Relaxed point defects in CdAl4As4S (R3m)

Each is one defect in a periodic cell, named by the atoms that it adds and removes. Nearby atoms may have rearranged, and its site needn't be the most stable one. Unless it was free, the lattice is the bulk crystal's, which may come from another functional.

One interstitial S atom (Al28As28Cd7S8, charge -2), relaxed in r2SCAN:
71
Lattice="-8.0586 -6.9789 0 2.0146 -10.4684 0 0 -2.3263 16.5496" pbc="T T T"
Cd -3.999 -13.982 0.006
Cd -0.053 -6.959 0.013
Cd -4.027 -6.937 0.024
Cd -2.052 -3.507 0.004
S -6.08 -15.09 1.039
S 0.045 -11.627 1.043
S -2.037 -8.209 1.048
S 0.027 -4.622 1.043
S -4.05 -11.635 1.053
S -6.035 -8.176 1.053
S -4.03 -4.651 1.14
Al -6.099 -15.113 3.316
Al -4.015 -11.562 3.332
Al 0.029 -11.602 3.32
Al -6.118 -8.172 3.333
Al -2.009 -8.191 3.327
Al 0.066 -4.693 3.322
Al -4.034 -4.654 3.508
As -4.176 -16.353 4.022
As -1.996 -12.649 4.03
As -1.874 -5.903 4.016
As -5.983 -12.796 4.149
As -4.06 -9.267 4.159
As -0.006 -9.314 4.15
As -0.021 -2.379 4.155
S -4.032 -4.681 5.799
Al -3.917 -16.216 6.567
Al -2.001 -12.966 6.571
Al -6.147 -12.809 6.646
Al -0.002 -9.325 6.632
Al -2.151 -5.773 6.564
Al -3.989 -9.411 6.656
Al 0.056 -2.262 6.652
As -5.982 -17.387 7.403
As -1.965 -10.587 7.403
As -6.042 -10.492 7.421
As -0.097 -6.993 7.404
As -4.176 -13.89 7.536
As -4.043 -7.178 7.534
As -1.851 -3.432 7.528
Al -6.042 -17.463 9.859
Al -4.075 -13.958 9.935
Al -6.045 -10.492 9.882
Al -2.004 -10.497 9.859
Al -4.033 -7.054 9.928
Al -0.014 -7.007 9.863
Al -1.974 -3.492 9.927
As -6.066 -15.156 10.726
As -2.01 -15.151 10.676
As -4.015 -11.629 10.722
As 0.015 -11.636 10.724
As -6.064 -8.178 10.728
As -1.997 -8.185 10.727
As 0.023 -4.697 10.725
Al -2.016 -15.149 13.132
Al -6.056 -15.156 13.173
Al -4.019 -11.629 13.169
Al 0 -11.639 13.174
Al -6.055 -8.166 13.176
Al -2.009 -8.166 13.176
Al 0.006 -4.681 13.173
As -6.024 -12.82 13.926
As -2.007 -12.827 13.937
As -4.023 -16.307 13.963
As -4.025 -9.315 13.983
As -0.002 -9.327 13.988
As -2.011 -5.838 13.961
As 0.002 -2.352 13.961
Cd -6.029 -12.794 16.487
Cd -2.012 -12.849 16.517
Cd -8.025 -9.287 16.538

One interstitial S atom (Al28As28Cd7S8, charge -1, atomic moments summing to 0.6 μB), relaxed in r2SCAN:
71
Lattice="-8.0586 -6.9789 0 2.0146 -10.4684 0 0 -2.3263 16.5496" pbc="T T T"
Cd -4.038 -6.952 0.005
Cd -0.049 -6.963 0
Cd -2.065 -3.507 0.004
S -6.08 -15.099 1.032
S -4.054 -11.634 1.045
S 0.03 -11.62 1.037
S -6.044 -8.193 1.039
S -2.042 -8.169 1.085
S -4.048 -4.659 1.134
S -0.019 -4.641 1.085
Al -6.131 -15.111 3.298
Al -4.054 -11.556 3.313
Al 0.002 -11.575 3.301
Al -6.136 -8.177 3.304
Al -2.069 -8.168 3.358
Al -0.003 -4.653 3.358
Al -4.133 -4.607 3.474
As -4.209 -16.36 4.02
As -2.021 -12.63 4.029
As -6.032 -12.79 4.119
As -1.988 -5.85 4.103
As -4.096 -9.272 4.165
As -0.042 -9.285 4.15
As -0.049 -2.344 4.162
S -4.059 -4.671 5.831
Al -3.929 -16.336 6.542
Al -1.904 -12.89 6.545
Al -6.104 -12.82 6.591
Al -3.977 -9.426 6.647
Al 0.017 -9.323 6.623
Al 0.087 -2.287 6.647
Al -2.128 -5.778 6.671
As -5.987 -17.416 7.414
As -1.946 -10.56 7.413
As -6.011 -10.52 7.424
As -0.036 -6.999 7.412
As -4.086 -13.939 7.456
As -4.025 -7.2 7.545
As -1.828 -3.43 7.54
Al -6.028 -17.468 9.873
Al -4.006 -13.988 9.915
Al -6.033 -10.501 9.888
Al -1.99 -10.496 9.874
Al -4.018 -7.061 9.948
Al 0.011 -7.004 9.875
Al -1.954 -3.484 9.946
As -6.026 -15.15 10.699
As -1.973 -15.162 10.684
As -4.001 -11.652 10.696
As 0.027 -11.632 10.729
As -6.05 -8.185 10.725
As -1.975 -8.184 10.723
As 0.036 -4.697 10.726
Al -2.007 -15.142 13.149
Al -6.038 -15.147 13.163
Al -4.017 -11.641 13.162
Al 0.005 -11.635 13.182
Al -6.048 -8.168 13.176
Al -2.001 -8.162 13.176
Al 0.01 -4.68 13.178
As -6.023 -12.821 13.932
As -2.002 -12.818 13.945
As -4.015 -16.307 13.951
As -4.017 -9.322 13.965
As 0.012 -9.318 13.976
As -2.006 -5.837 13.964
As 0.006 -2.351 13.954
Cd -4.007 -16.307 16.539
Cd -6.064 -12.83 16.497
Cd -2.021 -12.813 16.528
Cd -8.03 -9.295 16.528

One interstitial As atom (Al28As29Cd7S7, charge +1), loosely relaxed in r2SCAN:
71
Lattice="-8.0586 -6.9789 0 2.0146 -10.4684 0 0 -2.3263 16.5496" pbc="T T T"
Cd 0.05 -7.043 0.024
Cd -2.028 -3.566 0.119
Cd -5.849 -10.641 0.281
S -5.997 -15.215 1.063
S 0.052 -11.671 1.083
S -5.999 -8.21 1.081
S -1.979 -8.188 1.087
S -4.013 -4.759 1.127
S -3.827 -11.787 1.167
S 0.042 -4.747 1.158
Al -6.011 -15.161 3.337
Al -3.969 -11.694 3.42
Al 0.037 -11.662 3.36
Al -6.014 -8.177 3.355
Al -1.985 -8.186 3.359
Al -4 -4.707 3.395
Al 0.03 -4.709 3.41
As -3.997 -9.348 4.136
As 0.038 -9.337 4.144
As 0.038 -2.363 4.138
As -6.001 -12.85 4.163
As -1.954 -12.848 4.17
As -6.019 -5.858 4.151
As -1.981 -5.873 4.17
Al -4.019 -16.301 6.61
Al -6.031 -12.826 6.622
Al -1.998 -12.811 6.615
Al -4.015 -9.313 6.593
Al 0.015 -9.315 6.611
Al -1.993 -5.84 6.624
Al 0.018 -2.336 6.593
As -6.028 -17.465 7.404
As -4.009 -13.978 7.418
As -6.021 -10.487 7.383
As -2.003 -10.48 7.393
As -4.009 -6.991 7.405
As -1.993 -3.5 7.383
As 0.021 -6.998 7.459
Al -2.045 -10.451 9.841
Al -6.02 -10.43 9.826
Al -2.034 -3.435 9.811
Al -6.05 -17.432 9.853
Al -4.033 -13.953 9.87
Al -4.022 -6.955 9.852
Al 0 -7.004 9.926
As -0.02 -11.589 10.648
As -6.028 -8.122 10.637
As -0.002 -4.609 10.588
As -6.024 -15.13 10.709
As -1.99 -15.092 10.653
As -4.043 -11.628 10.669
As -2.03 -8.138 10.684
Al -0.293 -3.981 12.869
Al -1.977 -14.97 13.094
Al -4.017 -11.618 13.12
Al -0.114 -11.399 13.091
Al -5.951 -8.085 13.073
Al -2.066 -8.147 13.128
Al -5.967 -15.29 13.158
As -3.866 -16.304 13.946
As 1.955 -12.298 13.904
As -1.977 -12.709 13.956
As -4.056 -9.334 13.957
As -0.046 -9.169 13.99
As -2.087 -5.853 14.007
As -5.646 -13.128 14.177
As 0.266 -5.193 14.76
Cd -3.985 -16.39 16.53
Cd -1.944 -12.821 16.543
Cd -8.008 -9.429 16.451
Cd -3.991 -9.376 16.544

One interstitial As atom (Al28As29Cd7S7, charge +3), relaxed in r2SCAN:
71
Lattice="-8.0586 -6.9789 0 2.0146 -10.4684 0 0 -2.3263 16.5496" pbc="T T T"
Cd -4.031 -6.972 0.043
Cd -4.048 -13.975 0.123
Cd -6.036 -10.46 0.106
Cd -2.007 -10.48 0.085
Cd 1.985 -10.49 0.102
Cd -0.022 -6.969 0.124
Cd -2.02 -3.451 0.1
S -6.072 -15.141 1.116
S -4.021 -11.64 1.109
S -0.014 -11.623 1.14
S -2.037 -8.157 1.1
S -6.044 -8.125 1.096
S -4.021 -4.655 1.097
S -0.006 -4.63 1.107
Al -6.058 -15.125 3.399
Al -4.037 -11.628 3.39
Al -0.013 -11.624 3.425
Al -2.031 -8.151 3.384
Al -6.049 -8.13 3.383
Al -4.035 -4.652 3.383
Al -0.009 -4.642 3.391
As -2.015 -5.824 4.143
As -4.031 -16.281 4.164
As -6.047 -12.796 4.156
As -2.025 -12.799 4.158
As -4.039 -9.307 4.168
As -0.01 -9.299 4.176
As 0.005 -2.318 4.154
Al -4.039 -16.285 6.624
Al -6.048 -12.797 6.618
Al -2.045 -12.787 6.607
Al -4.036 -9.305 6.631
Al -0.007 -9.3 6.63
Al -2.019 -5.838 6.597
Al 0.013 -2.311 6.604
As -2.016 -3.491 7.345
As -6.051 -17.451 7.433
As -4.028 -13.966 7.435
As -6.052 -10.476 7.424
As -2.009 -10.475 7.427
As -4.028 -6.974 7.424
As 0.002 -6.971 7.43
Al -2.019 -3.487 9.74
Al -6.011 -17.43 9.871
Al -4.069 -13.935 9.875
Al -2.055 -10.479 9.861
Al -6.023 -10.422 9.86
Al -4.002 -7.009 9.86
Al -0.003 -7.023 9.869
As -6.044 -15.128 10.726
As -2.022 -15.131 10.726
As -4.046 -11.629 10.687
As 0.008 -11.617 10.727
As -2.002 -8.164 10.685
As -6.027 -8.123 10.684
As 0.018 -4.662 10.704
As -1.981 -3.514 12.477
Al -3.993 -11.57 13.111
Al -6.028 -8.183 13.108
Al -2.061 -8.129 13.108
Al -2.256 -15.237 13.236
Al -6.051 -15.128 13.17
Al -0.016 -11.384 13.237
Al 0.238 -4.787 13.233
As -1.999 -12.823 13.991
As -4.021 -9.286 13.998
As -2.02 -5.773 13.994
As -0.024 -2.366 13.998
As -4.166 -16.398 14.074
As -5.852 -12.848 14.057
As -0.035 -9.145 14.074

One interstitial As atom (Al28As29Cd7S7, charge -1), loosely relaxed in r2SCAN:
71
Lattice="-8.0586 -6.9789 0 2.0146 -10.4684 0 0 -2.3263 16.5496" pbc="T T T"
Cd -3.934 -6.912 0.013
Cd -5.86 -10.345 0.424
S -6.015 -15.096 1.083
S 0.067 -11.653 1.097
S -1.952 -8.119 1.092
S -3.962 -4.592 1.102
S -3.867 -11.656 1.178
S -5.983 -7.97 1.189
S -0.016 -4.694 1.237
Al -6.032 -15.101 3.345
Al -3.998 -11.633 3.424
Al 0.022 -11.632 3.36
Al -6.034 -8.098 3.434
Al -2.007 -8.142 3.355
Al -4.016 -4.641 3.362
Al -0.029 -4.678 3.451
As 0.025 -9.298 4.125
As -4.018 -16.244 4.191
As -6.028 -12.793 4.182
As -1.983 -12.797 4.181
As -4.018 -9.298 4.179
As -2.039 -5.843 4.202
As 0.017 -2.331 4.174
Al -4.038 -16.263 6.648
Al -6.052 -12.797 6.64
Al -2.028 -12.796 6.633
Al -4.04 -9.308 6.644
Al 0.021 -9.293 6.583
Al -0.009 -2.344 6.626
Al -2.042 -5.838 6.651
As -6.043 -17.47 7.393
As -1.98 -10.451 7.367
As -0.004 -6.987 7.426
As -2.037 -3.503 7.401
As -4.042 -13.948 7.456
As -6.05 -10.478 7.45
As -4.05 -6.991 7.451
Al -6.065 -17.491 9.848
Al -1.951 -10.425 9.811
Al -2.086 -3.519 9.849
Al -4.107 -13.953 9.933
Al -6.075 -10.498 9.938
Al -4.069 -6.99 9.913
Al -0.02 -6.98 9.899
As -0.006 -11.676 10.649
As -3.935 -11.568 10.576
As -6.099 -15.211 10.675
As -2.087 -15.125 10.673
As -6.066 -8.167 10.709
As -2.033 -8.135 10.685
As -0.091 -4.649 10.681
As -5.741 -12.638 12.831
Al -2.146 -15.135 13.128
Al 0.02 -11.724 13.115
Al -3.745 -11.451 13.074
Al -6.142 -15.077 13.204
Al -6.074 -8.125 13.174
Al -2.023 -8.113 13.16
Al 0.015 -4.718 13.199
As -0.067 -9.426 13.869
As -2.132 -5.777 13.88
As 0.033 -2.378 13.943
As -4.126 -16.264 13.963
As -1.96 -12.837 13.964
As -4.022 -9.228 13.988
As -6.97 -13.319 14.854
Cd 0.071 -9.229 16.449
Cd -3.991 -16.274 16.533
Cd -1.907 -12.76 16.54
Cd -8.032 -9.291 16.515
Cd -1.883 -5.826 16.457

One interstitial As atom (Al28As29Cd7S7, charge -3), relaxed in r2SCAN:
71
Lattice="-8.0586 -6.9789 0 2.0146 -10.4684 0 0 -2.3263 16.5496" pbc="T T T"
Cd -4.052 -14.509 0.041
Cd -2.093 -10.351 0.041
Cd -2.172 -3.24 -0.001
Cd -5.962 -11.399 0.076
Cd -4.439 -7.017 0.166
S -5.836 -9.02 0.927
S -6.318 -13.947 1.019
S -0.04 -11.458 1.084
S -2.206 -8.082 1.145
S -0.296 -4.468 1.125
S -3.674 -11.919 1.157
S -3.823 -4.665 1.209
As -4.849 -16.616 1.65
Al -5.906 -15.03 3.118
Al -6.09 -7.967 3.054
Al 0.051 -11.54 3.348
Al -3.963 -11.56 3.353
Al -2.007 -8.097 3.408
Al 0.012 -4.574 3.353
Al -4.014 -4.605 3.48
As -4.071 -9.201 4.114
As 0.088 -9.194 4.096
As 0.062 -2.237 4.124
As -5.988 -12.739 4.155
As -1.945 -12.71 4.215
As -1.956 -5.772 4.219
As -3.944 -16.185 4.435
Al -5.994 -12.742 6.597
Al -1.969 -12.742 6.649
Al 0.052 -9.251 6.553
Al -4.016 -9.246 6.566
Al -1.972 -5.784 6.649
Al 0.047 -2.262 6.571
Al -3.949 -16.196 6.786
As -6.009 -10.425 7.433
As -1.979 -10.403 7.423
As 0.06 -6.954 7.437
As -6.015 -17.409 7.458
As -3.987 -13.86 7.533
As -3.961 -6.962 7.509
As -1.957 -3.448 7.451
Al -6.062 -17.473 9.895
Al -6.043 -10.477 9.887
Al -2.033 -10.466 9.891
Al -4.016 -6.996 9.931
Al 0.009 -7.018 9.885
Al -2.007 -3.508 9.906
Al -4.031 -13.928 9.959
As -6.034 -15.16 10.714
As -2.014 -15.132 10.732
As -0.02 -11.652 10.711
As -6.044 -8.162 10.703
As -2.012 -8.159 10.741
As 0.016 -4.705 10.688
As -4.04 -11.616 10.776
Al -6.079 -15.2 13.179
Al -2.068 -15.178 13.202
Al -0.069 -11.701 13.183
Al -6.077 -8.215 13.166
Al -2.09 -8.21 13.207
Al -0.017 -4.769 13.157
Al -4.106 -11.68 13.26
As -0.067 -9.37 13.931
As -0.047 -2.438 13.855
As -4.06 -16.38 13.993
As -6.084 -12.93 14.034
As -2.067 -12.849 13.993
As -2.059 -5.868 13.966
As -4.09 -9.357 14.067
Cd -7.855 -9.862 16.38
Cd -0.45 -9.137 16.484

One interstitial As atom (Al28As29Cd7S7, charge +2, atomic moments summing to 0.5 μB), relaxed in r2SCAN:
71
Lattice="-8.0586 -6.9789 0 2.0146 -10.4684 0 0 -2.3263 16.5496" pbc="T T T"
Cd -4.048 -6.993 0.022
Cd -4.049 -13.984 0.082
Cd -6.021 -10.474 0.067
Cd -1.979 -10.494 0.065
Cd 1.961 -10.504 0.08
Cd -0.012 -6.989 0.099
Cd -2.011 -3.566 0.152
S -6.063 -15.156 1.118
S -0.013 -11.681 1.136
S -4.008 -11.649 1.102
S -2.038 -8.164 1.093
S -6.064 -8.144 1.094
S -4.058 -4.692 1.127
S 0.045 -4.669 1.144
Al -6.053 -15.127 3.396
Al -4.034 -11.632 3.382
Al -0.013 -11.633 3.414
Al -6.059 -8.135 3.374
Al -2.034 -8.147 3.375
Al -4.04 -4.659 3.398
Al 0.005 -4.655 3.416
As -4.031 -16.286 4.169
As -6.034 -12.803 4.177
As -2.024 -12.802 4.166
As -4.046 -9.305 4.154
As -0.012 -9.301 4.158
As -2.014 -5.824 4.161
As 0.002 -2.324 4.164
Al -4.028 -16.271 6.622
Al -6.042 -12.792 6.638
Al -2.037 -12.773 6.619
Al -4.052 -9.286 6.617
Al -0.01 -9.284 6.616
Al -2.017 -5.817 6.618
Al 0.003 -2.304 6.615
As -6.043 -17.427 7.399
As -4.019 -13.956 7.444
As -6.055 -10.464 7.43
As -2.025 -10.445 7.395
As -4.026 -6.963 7.434
As 0 -6.966 7.441
As -2.019 -3.475 7.381
Al -6.008 -17.349 9.831
Al -2.057 -10.383 9.828
Al -2.015 -3.391 9.8
Al -4.041 -13.9 9.893
Al -6.039 -10.408 9.877
Al -4.01 -6.962 9.882
Al -0.016 -6.973 9.891
As 0.008 -11.471 10.604
As -6.033 -15.068 10.719
As -2.01 -15.093 10.743
As -4.024 -11.583 10.668
As -6.047 -8.091 10.674
As -2.017 -8.109 10.724
As 0.005 -4.627 10.723
As 0.01 -13.883 12.504
Al -4.019 -11.622 13.097
Al 0.006 -11.397 13.109
Al -6.042 -8.194 13.105
Al -6.032 -15.143 13.167
Al -2.059 -8.211 13.175
Al -2.106 -15.304 13.275
Al 0.088 -4.855 13.265
As -4.118 -16.394 14.04
As -5.909 -12.859 14.022
As -1.997 -12.835 13.978
As -4.057 -9.353 13.983
As -0.027 -2.394 13.992
As 0.003 -9.212 14.057
As -2.02 -5.966 14.111

One interstitial As atom (Al28As29Cd7S7, charge -2, atomic moments summing to 0.6 μB), relaxed in r2SCAN:
71
Lattice="-8.0586 -6.9789 0 2.0146 -10.4684 0 0 -2.3263 16.5496" pbc="T T T"
Cd -2.106 -10.394 0.027
Cd -3.97 -14.31 0.076
Cd -4.37 -6.958 0.117
S -5.9 -8.796 0.985
S -3.824 -11.86 1.144
S -0.098 -11.546 1.101
S -2.21 -8.119 1.136
S -0.138 -4.574 1.106
S -6.356 -14.184 1.174
S -3.764 -4.662 1.197
As -4.911 -16.47 1.499
Al -6.095 -7.951 3.138
Al -5.953 -15.082 3.277
Al -4.005 -11.581 3.388
Al 0.025 -11.579 3.364
Al -2.014 -8.115 3.398
Al 0.044 -4.606 3.366
Al -3.983 -4.614 3.456
As -4.075 -9.22 4.131
As 0.053 -9.246 4.126
As 0.049 -2.254 4.123
As -5.998 -12.758 4.223
As -1.974 -12.735 4.207
As -1.948 -5.788 4.212
As -3.936 -16.208 4.387
Al -1.986 -12.761 6.649
Al -4.021 -9.262 6.584
Al 0.037 -9.276 6.581
Al 0.035 -2.278 6.582
Al -6.005 -12.748 6.654
Al -1.971 -5.801 6.651
Al -3.951 -16.233 6.768
As -6.018 -10.425 7.449
As -1.991 -10.425 7.423
As 0.05 -6.975 7.449
As -1.97 -3.464 7.436
As -6.015 -17.423 7.453
As -3.991 -13.897 7.523
As -3.962 -6.973 7.505
Al -6.055 -17.474 9.897
Al -6.042 -10.467 9.9
Al -2.035 -10.469 9.885
Al -4.013 -6.995 9.934
Al 0.007 -7.021 9.895
Al -2.009 -3.508 9.893
Al -4.026 -13.943 9.956
As -6.031 -15.161 10.714
As -2.006 -15.134 10.733
As -0.021 -11.652 10.691
As -6.039 -8.153 10.715
As -2.01 -8.164 10.736
As 0.014 -4.7 10.67
As -4.035 -11.622 10.757
Al -0.021 -4.749 13.125
Al -6.059 -15.191 13.177
Al -2.055 -15.17 13.202
Al -4.076 -11.66 13.231
Al -0.063 -11.687 13.155
Al -6.065 -8.188 13.178
Al -2.069 -8.198 13.196
As -0.045 -2.421 13.816
As -0.045 -9.362 13.923
As -4.048 -16.354 14.018
As -6.07 -12.893 13.972
As -2.053 -12.841 13.984
As -4.072 -9.342 14.044
As -2.038 -5.862 13.955
Cd 0.018 -2.764 16.342
Cd -5.954 -13.448 16.537
Cd -0.39 -9.254 16.468
Cd -2.014 -5.657 16.534

One interstitial Cd atom (Al28As28Cd8S7, charge +2), loosely relaxed in r2SCAN:
71
Lattice="-8.0586 -6.9789 0 2.0146 -10.4684 0 0 -2.3263 16.5496" pbc="T T T"
Cd -6.035 -17.41 0.016
Cd -6.046 -10.451 0.046
Cd -1.997 -10.47 0.015
Cd -0.024 -6.969 0.012
Cd -4.191 -13.841 0.082
Cd -4.03 -7.141 0.096
Cd -1.855 -3.383 0.09
S -6.085 -15.112 1.119
S -4.018 -11.57 1.125
S 0.017 -11.577 1.124
S -1.986 -8.161 1.124
S -6.086 -8.142 1.126
S 0.033 -4.671 1.125
S -4.032 -4.637 1.121
Al -6.055 -15.103 3.403
Al -4.036 -11.613 3.408
Al 0.003 -11.613 3.407
Al -6.05 -8.128 3.41
Al -2.021 -8.134 3.408
Al -4.034 -4.638 3.437
Al -0.002 -4.636 3.408
As -4.033 -16.27 4.167
As -6.042 -12.783 4.164
As -2.011 -12.779 4.162
As -4.031 -9.291 4.173
As 0 -9.292 4.175
As -2.011 -5.807 4.165
As 0.002 -2.315 4.173
Al -4.036 -16.267 6.636
Al -6.045 -12.781 6.627
Al -2.017 -12.783 6.632
Al -4.033 -9.295 6.637
Al -0.006 -9.29 6.638
Al -2.014 -5.802 6.633
Al -0.002 -2.313 6.638
As -6.044 -17.434 7.422
As -4.029 -13.943 7.426
As -6.041 -10.463 7.426
As -2.014 -10.463 7.426
As -4.027 -6.967 7.414
As 0.007 -6.965 7.424
As -2.01 -3.479 7.422
Al -6.055 -17.432 9.872
Al -4.033 -13.935 9.877
Al -6.048 -10.463 9.875
Al -2.01 -10.466 9.875
Al -4.028 -6.963 9.861
Al 0.012 -6.965 9.873
Al -2.003 -3.465 9.871
As -2.003 -15.104 10.646
As -6.041 -8.131 10.647
As -2.005 -8.133 10.645
As -6.031 -15.112 10.698
As -4.025 -11.614 10.702
As 0.007 -11.62 10.691
As 0.003 -4.647 10.701
Al -6.153 -15.05 13.135
Al -2.007 -15.024 13.069
Al -4.023 -11.732 13.14
Al 0.001 -11.613 13.134
Al -1.949 -8.17 13.068
Al -6.109 -8.15 13.07
Al 0.093 -4.566 13.138
As -4.058 -16.231 13.906
As -4.024 -9.334 13.915
As -1.967 -5.787 13.915
As -6.043 -12.782 14.01
As -1.985 -12.771 13.986
As 0.002 -9.314 13.981
As -0.007 -2.292 13.986
Cd -4.031 -6.961 15.061

One interstitial Al atom (Al29As28Cd7S7, charge +3), relaxed in r2SCAN:
71
Lattice="-8.0586 -6.9789 0 2.0146 -10.4684 0 0 -2.3263 16.5496" pbc="T T T"
Cd -6.065 -10.454 0.016
Cd -1.984 -10.452 0.013
Cd -4.03 -7.012 0.014
Cd -0.024 -6.96 0.015
Cd -1.993 -3.476 0.019
Cd 0.003 -0.022 0.018
Cd -4.027 -13.958 0.23
S -6.074 -15.134 1.065
S -4.023 -11.597 1.059
S 0.002 -11.634 1.077
S -6.045 -8.141 1.08
S -2.012 -8.143 1.078
S -3.998 -4.677 1.063
S 0.005 -4.652 1.078
Al -4.03 -11.623 3.344
Al -0.003 -11.63 3.347
Al -2.018 -8.142 3.346
Al -4.026 -4.656 3.348
Al -0.003 -4.648 3.346
Al -6.052 -15.12 3.35
Al -6.051 -8.142 3.351
As -6.039 -12.792 4.112
As -2.013 -12.799 4.112
As -4.029 -9.304 4.119
As 0 -9.306 4.12
As -6.042 -5.815 4.118
As -2.007 -5.82 4.122
As -0.001 -2.329 4.126
Al -4.032 -16.283 6.566
Al -6.045 -12.781 6.563
Al -2.019 -12.784 6.561
Al -4.022 -9.315 6.566
Al -0.012 -9.308 6.567
Al -2.005 -5.821 6.568
Al -0.014 -2.336 6.572
As -6.043 -17.453 7.359
As -4.027 -13.957 7.361
As -6.043 -10.457 7.388
As -2.01 -10.473 7.385
As -4.023 -6.985 7.355
As 0.021 -6.985 7.385
As -2.028 -3.503 7.387
Al -6.135 -17.494 9.771
Al -4.034 -13.85 9.774
Al -6.048 -10.567 9.809
Al -2.016 -10.469 9.82
Al -3.932 -7.036 9.768
Al -0.087 -6.925 9.806
Al -1.934 -3.44 9.807
As -6.024 -15.129 10.689
As -2.025 -15.14 10.692
As -4.018 -11.596 10.704
As -0.028 -11.642 10.701
As -1.979 -8.171 10.701
As -6.031 -8.123 10.688
As 0.001 -4.655 10.712
Al -4.021 -16.284 11.557
Al -4.028 -11.628 13.172
Al 0.002 -11.624 13.171
Al -2.013 -8.137 13.171
Al -0.001 -4.647 13.187
Al -6.15 -15.054 13.252
Al -1.911 -15.059 13.257
Al -6.04 -8.258 13.253
As -4.024 -16.281 13.985
As -6.034 -12.759 13.972
As -2.008 -12.761 13.97
As -3.992 -9.318 13.971
As -0.021 -9.32 13.973
As -1.981 -5.835 13.974
As -0.024 -2.336 13.973

S in place of one Al atom (Al27As28Cd7S8, charge +3), relaxed in r2SCAN:
70
Lattice="-8.0586 -6.9789 0 2.0146 -10.4684 0 0 -2.3263 16.5496" pbc="T T T"
Cd -4.063 -13.938 0.076
Cd -6.045 -10.519 0.087
Cd -1.99 -10.45 0.06
Cd -4.025 -6.983 0.076
Cd 0.052 -6.936 0.102
Cd -2.049 -3.473 0.066
Cd -0.009 -0.029 0.067
S -6.037 -15.145 1.097
S -4.007 -11.621 1.092
S -0.008 -11.633 1.121
S -6.038 -8.175 1.08
S -1.978 -8.115 1.082
S -4.061 -4.651 1.089
S -0.027 -4.625 1.111
Al -6.046 -15.122 3.389
Al -4.032 -11.626 3.384
Al -0.011 -11.63 3.402
Al -6.045 -8.153 3.371
Al -2.004 -8.131 3.374
Al -4.044 -4.65 3.38
Al -0.009 -4.639 3.404
As -6.043 -12.794 4.146
As -4.017 -9.3 4.139
As -6.045 -5.827 4.148
As -2.025 -12.802 4.163
As 0.005 -9.304 4.159
As -2.015 -5.813 4.152
As 0.003 -2.313 4.168
Al -4.024 -16.294 6.611
Al -6.051 -12.783 6.609
Al -2.028 -12.798 6.625
Al -4.028 -9.303 6.603
Al -0.014 -9.308 6.617
Al -2.016 -5.813 6.616
Al -0.002 -2.321 6.627
As -6.042 -17.423 7.433
As -4.056 -13.976 7.428
As -6.038 -10.465 7.412
As -2.016 -10.476 7.416
As -4.021 -6.982 7.409
As 0.02 -6.99 7.428
As -2.014 -3.49 7.403
Al -4.037 -6.973 9.848
Al -2.019 -3.487 9.836
Al -6.037 -17.546 9.879
Al -3.955 -13.913 9.876
Al -6.048 -10.476 9.852
Al -2.011 -10.467 9.856
Al -0.089 -6.936 9.875
As -6.045 -15.126 10.632
As -1.993 -15.122 10.674
As -4.024 -11.615 10.677
As -0.002 -11.647 10.682
As -6.016 -8.162 10.683
As -2.036 -8.153 10.68
As -0.008 -4.64 10.676
S -6.061 -15.108 13.129
Al -2 -14.988 13.097
Al 0.085 -11.698 13.106
Al -3.974 -11.613 13.1
Al -6.047 -8.202 13.108
Al -2.072 -8.085 13.102
Al -0.132 -4.68 13.098
As -3.998 -16.275 13.963
As -6.069 -12.821 13.965
As -1.972 -12.705 14.009
As -4.012 -9.318 14.019
As 0.046 -9.289 13.971
As -2.113 -5.824 14.013
As 0.058 -2.397 14.014

S in place of one Al atom (Al27As28Cd7S8, charge +1), relaxed in r2SCAN:
70
Lattice="-8.0586 -6.9789 0 2.0146 -10.4684 0 0 -2.3263 16.5496" pbc="T T T"
Cd -4.031 -13.957 0.037
Cd -6.04 -10.486 0.044
Cd -2.003 -10.462 0.014
Cd -4.032 -6.984 0.021
Cd 0.014 -6.956 0.048
Cd -2.029 -3.482 -0.001
Cd -0.004 -0.011 0.019
S -6.042 -15.129 1.094
S -4.016 -11.629 1.097
S -0.002 -11.637 1.1
S -6.045 -8.151 1.098
S -2.006 -8.138 1.092
S -4.025 -4.66 1.097
S -0.011 -4.636 1.101
Al -6.05 -15.117 3.37
Al -4.034 -11.626 3.372
Al -0.007 -11.629 3.372
Al -6.049 -8.14 3.37
Al -2.016 -8.137 3.366
Al -4.034 -4.651 3.368
Al -0.006 -4.645 3.377
As -4.03 -16.284 4.154
As -6.044 -12.793 4.157
As -2.018 -12.796 4.155
As -4.026 -9.302 4.153
As 0.002 -9.305 4.156
As -2.013 -5.816 4.156
As 0 -2.321 4.158
Al -4.031 -16.286 6.618
Al -6.051 -12.789 6.623
Al -2.019 -12.795 6.619
Al -4.032 -9.303 6.618
Al -0.006 -9.306 6.62
Al -2.023 -5.811 6.62
Al -0.004 -2.324 6.621
As -6.041 -17.444 7.429
As -4.033 -13.964 7.422
As -6.042 -10.466 7.424
As -2.013 -10.471 7.421
As -4.028 -6.98 7.424
As 0 -6.983 7.423
As -2.013 -3.488 7.423
Al -6.045 -17.482 9.888
Al -3.998 -13.934 9.88
Al -6.047 -10.463 9.88
Al -2.016 -10.462 9.875
Al -4.043 -6.972 9.88
Al -0.057 -6.948 9.882
Al -2.02 -3.481 9.876
As -6.058 -15.107 10.594
As -2.006 -15.117 10.692
As -4.023 -11.626 10.68
As -0.001 -11.631 10.691
As -6.038 -8.146 10.701
As -2.032 -8.145 10.692
As 0 -4.639 10.688
Al -1.972 -15.079 13.144
Al -3.978 -11.655 13.123
Al 0.032 -11.659 13.141
Al -2.069 -8.127 13.144
Al -0.033 -4.647 13.137
S -6.085 -15.112 13.164
Al -6.038 -8.178 13.157
As -3.918 -16.322 13.999
As -1.977 -12.778 13.976
As -6.032 -12.711 13.988
As -4.049 -9.358 13.986
As -0.076 -9.322 13.993
As -2.01 -5.826 13.962
As 0.017 -2.337 13.982
